Relaxed structures: P63/mmc Tc(0001) on Fddd Ag2SO4(001)

13 cells of Tc(0001) on 3 of Ag2SO4(001), with [52-70] along [310]; the film is strained by +3.0% and +1.5% in the plane and −1.3% along its normal. The learned potential PET-MAD placed the film on the substrate, for up to three pairs of terminations. DFT then relaxed up to 6 Å on each side of the interface, with the rest of the substrate held and the rest of the film rigid, and the same atoms of each slab alone.

The interface (Ag36O72S18Tc78), relaxed in r2SCAN+rVV10:
204
Lattice="-8.6615 -5.0776 0 8.6615 -5.0776 0 0 0 44.8" pbc="T T F"
O 2.289 -8.506 7.275
O -5.182 -6.733 7.277
O 0.593 -6.733 7.277
O -0.598 -3.429 7.275
O 5.176 -3.429 7.275
O -2.294 -1.655 7.277
S -4.33 -7.616 8.105
S 1.445 -7.616 8.105
S -1.443 -2.538 8.105
Ag -7.146 -5.847 8.198
Ag -1.372 -5.847 8.198
Ag 4.402 -5.847 8.198
Ag -4.394 -4.269 8.205
Ag 1.38 -4.269 8.205
Ag 7.154 -4.269 8.205
O 0.577 -8.482 8.979
O -3.454 -6.748 8.967
O 2.321 -6.748 8.967
O -2.311 -3.404 8.979
O 3.464 -3.404 8.979
O -0.567 -1.671 8.967
O -6.628 -5.943 10.566
O -0.854 -5.943 10.566
O 4.92 -5.943 10.566
O -4.922 -4.21 10.567
O 0.853 -4.21 10.567
O 6.627 -4.21 10.567
Ag -2.936 -6.881 11.343
Ag 2.838 -6.881 11.343
Ag -0.049 -1.803 11.343
Ag 0.043 -8.341 11.35
S -5.774 -5.077 11.419
S 0 -5.077 11.419
S 5.774 -5.077 11.419
Ag -2.844 -3.263 11.35
Ag 2.93 -3.263 11.35
O -4.93 -5.945 12.28
O 0.844 -5.945 12.28
O 6.618 -5.945 12.28
O -6.618 -4.21 12.28
O -0.844 -4.21 12.28
O 4.93 -4.21 12.28
O -0.599 -8.484 13.717
O -2.288 -6.749 13.717
O 3.487 -6.749 13.717
O -3.487 -3.407 13.717
O 2.288 -3.407 13.717
O 0.6 -1.671 13.717
S -1.444 -7.616 14.576
Ag -4.331 -5.776 14.576
Ag 1.444 -5.776 14.576
Ag 7.218 -5.776 14.576
Ag -7.218 -4.38 14.576
Ag -1.444 -4.38 14.576
Ag 4.331 -4.38 14.576
S -4.331 -2.539 14.576
S 1.444 -2.539 14.576
O -2.288 -8.484 15.434
O -0.599 -6.749 15.434
O 5.175 -6.749 15.434
O -5.175 -3.407 15.434
O 0.6 -3.407 15.434
O 2.288 -1.671 15.434
O 0.844 -9.287 16.872
O -3.731 -5.945 16.872
O 2.043 -5.945 16.872
O -2.043 -4.21 16.872
O 3.731 -4.21 16.872
O -0.844 -0.868 16.872
Ag -2.887 -8.314 17.73
Ag 2.887 -8.314 17.73
Ag 0 -6.918 17.73
S -2.887 -5.078 17.73
S 2.887 -5.078 17.73
Ag 0 -3.237 17.73
Ag -2.887 -1.841 17.73
Ag 2.887 -1.841 17.73
S 0 0 17.73
O -0.844 -9.287 18.588
O -2.043 -5.945 18.588
O 3.731 -5.945 18.588
O -3.731 -4.21 18.588
O 2.043 -4.21 18.588
O 0.844 -0.868 18.588
O 5.089 -3.56 19.961
O -2.233 -1.525 19.988
O -5.177 -6.818 20.086
O -0.63 -3.35 20.066
O 2.18 -8.485 20.361
O 0.526 -6.726 20.37
Ag 4.143 -5.928 20.83
Ag -4.318 -4.438 20.824
Ag 7.248 -4.316 20.839
Ag -7.281 -5.83 20.89
Ag -1.664 -5.721 20.861
Ag 1.394 -4.35 20.888
S 4.307 -2.696 20.901
S -1.477 -2.437 20.904
S 1.336 -7.626 21.238
O 3.433 -3.571 21.727
O -2.411 -3.239 21.712
O -3.443 -7.019 21.779
O -0.619 -1.612 21.798
O 0.458 -8.484 22.087
O 2.197 -6.802 22.143
O -6.27 -6.307 23.013
O 4.842 -6.036 23.022
O -4.425 -4.691 23.12
O 6.515 -4.241 23.078
O 0.534 -3.981 23.148
O -1.408 -5.457 23.165
S -5.327 -5.573 23.866
S 5.635 -5.124 23.852
S -0.548 -4.575 23.942
Ag 0.023 -8.791 24.475
Ag -2.239 -7.198 24.504
Ag 2.23 -6.784 24.482
Ag -3.873 -2.874 24.5
Ag 2.472 -3.639 24.553
Ag 0.418 -1.584 24.568
O -4.546 -6.561 24.686
O 4.732 -4.267 24.681
O -1.321 -3.527 24.675
O 6.478 -5.956 24.777
O -6.134 -4.72 24.803
O 0.087 -5.449 25.031
Tc 1.451 -5.027 26.8
Tc 0.865 -7.719 26.926
Tc 3.564 -6.908 26.932
Tc -3.861 -6.509 26.86
Tc 6.197 -6.107 26.928
Tc -1.136 -5.785 26.91
Tc -5.825 -4.536 26.916
Tc 4.238 -4.184 26.866
Tc -0.557 -3.018 26.876
Tc 2.15 -2.148 26.935
Tc -1.737 -8.457 26.965
Tc -3.111 -3.779 26.973
Tc 0.166 -0.176 26.95
Tc 1.32 -9.219 28.948
Tc -3.394 -8.064 28.907
Tc -0.698 -7.27 28.947
Tc 1.987 -6.472 28.928
Tc -5.36 -6.093 28.928
Tc 4.637 -5.69 28.927
Tc -2.704 -5.365 28.941
Tc -0.016 -4.537 28.9
Tc 2.62 -3.776 28.873
Tc -4.692 -3.372 28.948
Tc -2.024 -2.586 28.947
Tc 0.635 -1.838 28.936
Tc 7.295 -4.955 28.968
Tc -1.82 -8.463 31.198
Tc 0.854 -7.678 31.204
Tc 3.511 -6.909 31.198
Tc -3.809 -6.516 31.194
Tc 6.177 -6.124 31.206
Tc -1.152 -5.731 31.199
Tc 1.513 -4.952 31.184
Tc -5.811 -4.566 31.203
Tc 4.172 -4.162 31.19
Tc -3.152 -3.781 31.207
Tc -0.476 -3.008 31.192
Tc 2.185 -2.217 31.187
Tc 0.189 -0.271 31.201
Tc 1.295 -9.211 33.265
Tc -3.369 -8.04 33.265
Tc -0.704 -7.258 33.265
Tc 1.961 -6.477 33.265
Tc -5.368 -6.087 33.265
Tc 4.626 -5.696 33.265
Tc -2.703 -5.305 33.265
Tc 7.291 -4.915 33.265
Tc -0.038 -4.524 33.265
Tc 2.627 -3.743 33.265
Tc -4.702 -3.353 33.265
Tc -2.037 -2.571 33.265
Tc 0.628 -1.79 33.265
Tc -1.806 -8.436 35.445
Tc 0.859 -7.655 35.445
Tc 3.525 -6.874 35.445
Tc -3.804 -6.483 35.445
Tc 6.19 -6.093 35.445
Tc -1.139 -5.702 35.445
Tc 1.526 -4.921 35.445
Tc -5.803 -4.53 35.445
Tc 4.191 -4.14 35.445
Tc -3.138 -3.749 35.445
Tc -0.473 -2.968 35.445
Tc 2.192 -2.187 35.445
Tc 0.193 -0.234 35.445
Tc 1.288 -9.204 37.492
Tc -3.375 -8.032 37.492
Tc -0.71 -7.251 37.492
Tc 1.955 -6.47 37.492
Tc -5.374 -6.079 37.492
Tc 4.62 -5.689 37.492
Tc -2.709 -5.298 37.492
Tc 7.285 -4.907 37.492
Tc -0.044 -4.517 37.492
Tc 2.621 -3.736 37.492
Tc -4.708 -3.345 37.492
Tc -2.043 -2.564 37.492
Tc 0.622 -1.783 37.492

The strained slab of P63/mmc Tc(0001) alone (Tc78), relaxed in r2SCAN+rVV10:
78
Lattice="-8.6615 -5.0776 0 8.6615 -5.0776 0 0 0 24" pbc="T T F"
Tc -1.83 -8.504 6.721
Tc 0.835 -7.723 6.721
Tc 3.5 -6.942 6.721
Tc -3.829 -6.551 6.721
Tc 6.165 -6.161 6.721
Tc -1.163 -5.77 6.721
Tc 1.502 -4.989 6.721
Tc -5.827 -4.599 6.721
Tc 4.167 -4.208 6.721
Tc -3.162 -3.817 6.721
Tc -0.497 -3.036 6.721
Tc 2.168 -2.255 6.721
Tc 0.169 -0.302 6.721
Tc 1.276 -9.272 8.717
Tc -3.388 -8.101 8.717
Tc -0.723 -7.319 8.717
Tc 1.942 -6.538 8.717
Tc -5.387 -6.148 8.717
Tc 4.607 -5.757 8.717
Tc -2.722 -5.366 8.717
Tc 7.272 -4.976 8.717
Tc -0.057 -4.585 8.717
Tc 2.608 -3.804 8.717
Tc -4.721 -3.413 8.717
Tc -2.056 -2.632 8.717
Tc 0.61 -1.851 8.717
Tc -1.836 -8.511 10.991
Tc 0.829 -7.73 10.991
Tc 3.494 -6.949 10.991
Tc -3.835 -6.558 10.991
Tc 6.159 -6.167 10.991
Tc -1.17 -5.777 10.991
Tc 1.495 -4.996 10.991
Tc -5.834 -4.605 10.991
Tc 4.16 -4.215 10.991
Tc -3.169 -3.824 10.991
Tc -0.504 -3.043 10.991
Tc 2.161 -2.262 10.991
Tc 0.162 -0.309 10.991
Tc 1.274 -9.25 13.06
Tc -3.39 -8.078 13.06
Tc -0.725 -7.297 13.06
Tc 1.94 -6.516 13.06
Tc -5.389 -6.125 13.06
Tc 4.605 -5.735 13.06
Tc -2.724 -5.344 13.06
Tc 7.27 -4.954 13.06
Tc -0.059 -4.563 13.06
Tc 2.606 -3.782 13.06
Tc -4.722 -3.391 13.06
Tc -2.057 -2.61 13.06
Tc 0.608 -1.829 13.06
Tc -1.826 -8.475 15.239
Tc 0.839 -7.694 15.239
Tc 3.504 -6.912 15.239
Tc -3.825 -6.522 15.239
Tc 6.169 -6.131 15.239
Tc -1.16 -5.741 15.239
Tc 1.505 -4.959 15.239
Tc -5.824 -4.569 15.239
Tc 4.17 -4.178 15.239
Tc -3.159 -3.788 15.239
Tc -0.494 -3.007 15.239
Tc 2.171 -2.225 15.239
Tc 0.172 -0.273 15.239
Tc 1.268 -9.242 17.286
Tc -3.396 -8.071 17.286
Tc -0.731 -7.29 17.286
Tc 1.934 -6.508 17.286
Tc -5.395 -6.118 17.286
Tc 4.599 -5.727 17.286
Tc -2.73 -5.337 17.286
Tc 7.264 -4.946 17.286
Tc -0.065 -4.556 17.286
Tc 2.6 -3.774 17.286
Tc -4.729 -3.384 17.286
Tc -2.064 -2.603 17.286
Tc 0.601 -1.821 17.286
